Relaxed structures from a DFT study of CCHN adsorbed on Al/Ni-terminated NiAl(110)

They can include metastable forms and reference structures, such as a clean host or a free molecule. Learned potentials proposed many of the starting structures, and made any amorphous part.

A slab (Al32C2HNNi32), relaxed in rev-vdW-DF2 with the first 32 atoms held:
68
Lattice="9.9787 0 0 -3.3262 9.408 0 0 0 22.5" pbc="T T F"
Ni 0 0 6
Al 2.495 0 6
Ni 4.989 0 6
Al 7.484 0 6
Al -0.832 2.352 6
Ni 1.663 2.352 6
Al 4.158 2.352 6
Ni 6.652 2.352 6
Ni -1.663 4.704 6
Al 0.832 4.704 6
Ni 3.326 4.704 6
Al 5.821 4.704 6
Al -2.495 7.056 6
Ni 0 7.056 6
Al 2.495 7.056 6
Ni 4.989 7.056 6
Al 0.832 1.176 8.037
Ni 3.326 1.176 8.037
Al 5.821 1.176 8.037
Ni 8.316 1.176 8.037
Ni 0 3.528 8.037
Al 2.495 3.528 8.037
Ni 4.989 3.528 8.037
Al 7.484 3.528 8.037
Al -0.832 5.88 8.037
Ni 1.663 5.88 8.037
Al 4.158 5.88 8.037
Ni 6.653 5.88 8.037
Ni -1.663 8.232 8.037
Al 0.832 8.232 8.037
Ni 3.326 8.232 8.037
Al 5.821 8.232 8.037
Al 7.48 0.009 10.037
Ni 9.973 0.002 10.036
Al 4.139 2.331 10.029
Al 0.846 4.707 10.027
Ni -0.01 7.071 10.004
Al 2.499 7.051 10.036
Ni 4.989 7.051 10.042
Al -0.844 9.404 10.034
Ni 1.657 9.384 10.003
Al -0.829 2.348 10.056
Ni 1.665 2.359 10.055
Ni 6.646 2.404 10.114
Ni 3.343 4.708 10.071
Al 5.839 4.729 10.101
Ni 8.318 4.685 10.076
Al 7.479 7.049 10.059
Ni 1.602 5.922 11.907
Ni 3.301 1.121 11.95
Ni 8.341 1.131 11.968
Ni 4.983 3.358 11.981
Ni 0.069 3.551 11.962
Ni -1.659 8.239 11.972
Ni 3.333 8.226 11.96
Al 5.837 1.089 12.115
Al -0.801 5.906 12.134
Ni 6.679 5.98 12.121
Al 0.846 1.181 12.185
Al 4.131 5.948 12.199
Al 0.831 8.232 12.163
Al 5.827 8.245 12.185
Al 7.661 3.45 12.294
Al 2.479 3.551 12.319
C 6.272 4.483 13.232
N 3.901 4.41 13.343
C 5.112 3.998 13.885
H 5.124 3.273 14.71

A slab (Al32C2HNNi32), relaxed in rev-vdW-DF2 with the first 32 atoms held:
68
Lattice="9.9787 0 0 -3.3262 9.408 0 0 0 22.5" pbc="T T F"
Ni 0 0 6
Al 2.495 0 6
Ni 4.989 0 6
Al 7.484 0 6
Al -0.832 2.352 6
Ni 1.663 2.352 6
Al 4.158 2.352 6
Ni 6.652 2.352 6
Ni -1.663 4.704 6
Al 0.832 4.704 6
Ni 3.326 4.704 6
Al 5.821 4.704 6
Al -2.495 7.056 6
Ni 0 7.056 6
Al 2.495 7.056 6
Ni 4.989 7.056 6
Al 0.832 1.176 8.037
Ni 3.326 1.176 8.037
Al 5.821 1.176 8.037
Ni 8.316 1.176 8.037
Ni 0 3.528 8.037
Al 2.495 3.528 8.037
Ni 4.989 3.528 8.037
Al 7.484 3.528 8.037
Al -0.832 5.88 8.037
Ni 1.663 5.88 8.037
Al 4.158 5.88 8.037
Ni 6.653 5.88 8.037
Ni -1.663 8.232 8.037
Al 0.832 8.232 8.037
Ni 3.326 8.232 8.037
Al 5.821 8.232 8.037
Ni 0.023 0.011 10.002
Al 2.506 0.005 10.042
Al 7.5 0.01 10.037
Al 4.157 2.334 10.03
Al -0.834 2.362 10.036
Ni 1.643 2.365 10.005
Ni 8.314 4.704 10.036
Al 2.481 7.032 10.049
Al -2.493 7.052 10.027
Ni 6.639 2.326 10.075
Al 0.839 4.715 10.07
Ni 3.352 4.709 10.084
Al 5.837 4.689 10.056
Ni 4.951 7.03 10.104
Ni 0.024 7.067 10.06
Ni 1.679 9.396 10.081
Ni 3.266 1.237 11.922
Ni 8.363 1.2 11.945
Ni -1.666 8.222 11.95
Ni 3.467 8.209 11.944
Ni 4.996 3.443 11.968
Ni -0.002 3.511 11.976
Ni 6.728 5.869 11.966
Al 2.479 3.507 12.137
Ni 1.639 5.864 12.066
Al 5.912 8.233 12.095
Al 0.832 1.172 12.154
Al 7.494 3.51 12.181
Al -0.806 5.868 12.167
Al 0.725 8.27 12.215
Al 4.335 5.721 12.295
Al 5.795 1.176 12.402
N 3.003 6.627 13.263
C 2.213 8.892 13.395
C 3.047 7.854 13.889
H 3.815 7.999 14.664
